Relaxed point defects in Na3Al2P3O12 (Ia-3d)

Each is one defect in a periodic cell, named by the atoms that it adds and removes. Nearby atoms may have rearranged, and its site needn't be the most stable one. Unless it was free, the lattice is the bulk crystal's, which may come from another functional.

One interstitial Na atom (Al8Na13O48P12), relaxed in r2SCAN with the lattice free:
81
Lattice="5.8414 5.8351 -5.8351 5.8351 5.8414 5.8351 5.8289 -5.8289 5.8289" pbc="T T T"
Na 7.305 5.847 -2.904
Al 8.768 8.763 -2.898
Na 6.094 3.163 -1.462
O 8.269 2.408 -1.13
O 9.262 8.242 -1.131
O 9.888 0.507 -0.505
O 7.637 6.337 -0.494
P 8.768 1.457 -0.005
Na 8.777 4.374 -0.02
P 8.762 7.292 -0.011
Al 11.662 11.656 -0.004
Na 2.675 1.454 0.247
O 7.655 0.49 0.493
O 5.379 1.796 0.48
O 6.342 4.058 0.535
O 9.887 6.341 0.488
O 12.165 7.628 0.502
O 11.17 9.871 0.5
O 9.251 2.412 1.12
O 8.264 8.259 1.103
P 11.683 8.756 1.448
P 5.845 2.918 1.463
Na 11.661 2.902 1.453
O 5.348 -0.501 1.809
O 11.172 0.492 1.785
O 12.216 5.338 1.769
O 6.346 6.345 1.797
O 9.249 -1.105 2.412
O 3.43 1.122 2.423
O 6.96 2.404 2.411
O 4.717 3.4 2.41
O 8.222 4.691 2.416
O 14.091 6.962 2.427
O 10.561 8.29 2.431
O 12.824 9.253 2.376
Na 10.219 5.586 2.664
P 4.381 -0.004 2.922
Na 7.299 0.021 2.935
P 10.216 0.009 2.91
Al 8.745 2.896 2.915
P 7.294 5.831 2.912
P 13.144 5.834 2.909
O 4.709 -3.418 3.42
O 6.942 -2.42 3.403
O 3.426 -1.128 3.405
O 9.266 1.129 3.41
O 12.801 2.428 3.415
O 10.551 3.41 3.419
O 14.093 4.719 3.423
O 8.277 6.953 3.379
O 11.167 -0.49 4.035
O 5.331 0.497 4.042
O 6.348 5.349 4.04
O 12.161 6.3 4.031
P 5.829 -2.918 4.37
Na 5.84 2.916 4.373
P 11.677 2.911 4.37
Na 10.219 7.295 4.373
O 9.218 -2.433 4.709
O 8.273 3.424 4.706
O 6.328 -4.043 5.321
O 5.346 -1.793 5.325
O 7.637 -0.502 5.317
O 11.176 1.791 5.32
O 12.174 4.024 5.337
O 9.877 5.353 5.368
P 8.752 -1.45 5.831
Al 5.852 0.002 5.81
Al 11.671 0.024 5.841
Na 8.757 1.46 5.829
P 8.755 4.37 5.835
Na 14.616 4.381 5.806
Al 11.749 5.766 5.903
O 9.88 -0.504 6.313
O 7.615 5.298 6.331
O 9.269 3.422 6.949
O 8.256 -2.378 6.971
Na 11.652 2.899 7.288
Na 10.213 0.004 8.746
Al 8.777 2.918 8.734
Al 14.519 2.996 8.673
